Relaxed surfaces of GeSi3 (P-4m2)

Miller indices refer to the conventional cell with roughly a = 3.9 Å, c = 5.5 Å. A slab's termination, or an adsorbate's site, needn't be the most stable one. Unless it was free, the lattice is the bulk crystal's, which may come from another functional.

A (001) slab (6 Ge and 18 Si atoms), relaxed in r2SCAN with the first 8 atoms held:
24
Lattice="3.8848 0 0 0 7.7696 0 0 0 28.9783" pbc="T T F"
Si 0 1.942 12.443
Si 0 5.827 12.443
Si 1.942 1.942 13.789
Si 1.942 5.827 13.789
Si 1.942 0 15.136
Si 1.942 3.885 15.136
Ge 0 0 16.536
Ge 0 3.885 16.536
Si 0 6.355 6.912
Si 0 0.782 7.542
Si 1.942 5.927 8.227
Si 1.942 1.839 8.275
Si 1.942 3.9 9.51
Si 1.942 7.705 9.759
Ge 0 3.88 10.967
Ge 0 0.003 11.112
Si 0 1.939 17.878
Si 0 5.832 18
Si 1.942 2.015 19.182
Si 1.942 5.791 19.391
Si 1.942 0.075 20.627
Si 1.942 3.798 20.716
Ge 0 1.149 21.494
Ge 0 3.5 22.206

A (110) slab (12 Ge and 36 Si atoms), relaxed in r2SCAN:
48
Lattice="5.4939 0 0 0 10.9855 0 0 0 30.3818" pbc="T T F"
Ge 3.543 10.835 6.91
Si 5.084 9.047 7.694
Si 4.058 7.019 8.114
Si 1.705 9.796 8.298
Si 4.436 1.653 8.479
Si 0.611 3.365 8.699
Ge 5.382 5.519 9.516
Si 2.669 2.674 9.689
Si 2.752 8.206 9.675
Ge 0.106 10.958 9.779
Si 4.029 4.121 11.008
Si 1.343 6.824 10.979
Si 4.122 9.535 11.077
Si 1.449 1.334 11.206
Si 5.456 2.747 12.397
Ge 2.703 5.498 12.434
Si 0.018 8.181 12.414
Ge 2.825 10.926 12.527
Si 4.159 1.391 13.846
Si 1.346 4.079 13.797
Si 4.1 6.876 13.802
Si 1.393 9.53 13.826
Si 2.73 2.72 15.168
Ge 5.456 5.463 15.18
Si 2.764 8.213 15.214
Ge 0.038 10.956 15.202
Si 1.335 6.884 16.536
Si 1.394 1.383 16.58
Si 4.101 4.037 16.556
Si 4.148 9.571 16.585
Ge 2.79 0.005 17.948
Ge 2.669 5.433 17.855
Si 5.476 2.688 17.967
Si 0.038 8.24 17.985
Si 4.045 6.827 19.176
Si 1.372 4.042 19.305
Si 4.151 1.331 19.403
Si 1.465 9.614 19.374
Ge 5.388 5.465 20.603
Si 2.742 2.714 20.707
Si 2.824 8.167 20.693
Ge 0.112 0.026 20.865
Si 4.883 8.858 21.683
Si 1.058 7.146 21.903
Si 3.789 4.304 22.084
Si 1.436 1.526 22.268
Si 0.41 3.555 22.688
Ge 1.95 5.342 23.472

A (101) slab (5 Ge and 15 Si atoms), relaxed in r2SCAN with the first 4 atoms held:
20
Lattice="3.8848 0 0 0 6.7277 0 0 0 27.3952" pbc="T T F"
Si 1.942 3.362 13.293
Ge 0 6.726 13.293
Si 1.942 1.141 14.102
Si 0 4.461 14.071
Ge 0 4.524 6.572
Si 1.942 1.033 7.534
Si 0 2.338 7.663
Si 1.942 5.453 7.715
Ge 0 2.222 10.13
Si 1.942 5.604 10.098
Si 1.942 3.385 10.927
Si 0 6.684 10.896
Ge 0 4.481 16.394
Si 1.942 1.109 16.559
Si 0 2.272 17.274
Si 1.942 5.537 17.297
Si 1.942 4.54 19.516
Ge 0 3.105 19.55
Si 1.942 6.713 20.324
Si 0 1.075 20.865

A (211) slab (7 Ge and 21 Si atoms), relaxed in r2SCAN with the first 12 atoms held:
28
Lattice="6.7277 0 0 -2.2413 7.4384 0 0 0 24.2609" pbc="T T F"
Si 3.341 1.028 10.263
Si 2.265 4.721 10.279
Si 1.121 0.339 10.685
Ge 0 4.058 10.685
Si 0.021 2.016 11.936
Si -1.143 5.762 11.919
Ge 4.485 1.353 12.342
Si 3.364 5.072 12.342
Si 3.341 3.057 13.576
Si 2.265 6.75 13.592
Si 1.121 2.367 13.998
Ge 0 6.087 13.998
Ge -0.164 1.915 6.991
Si 0.91 7.095 6.998
Si 2.113 1.729 7.575
Si -0.836 5.896 7.834
Si -1.02 3.643 8.514
Si 6.679 0.066 8.609
Si 3.423 3.063 9.008
Ge 2.211 6.77 9.026
Si 1.18 0.363 15.264
Si -0.055 3.998 15.283
Ge 4.35 3.436 15.747
Si 3.455 7.072 15.652
Si 4.123 1.146 16.436
Si 1.18 5.36 16.72
Si 3.414 5.213 17.118
Ge 2.312 0.022 17.44
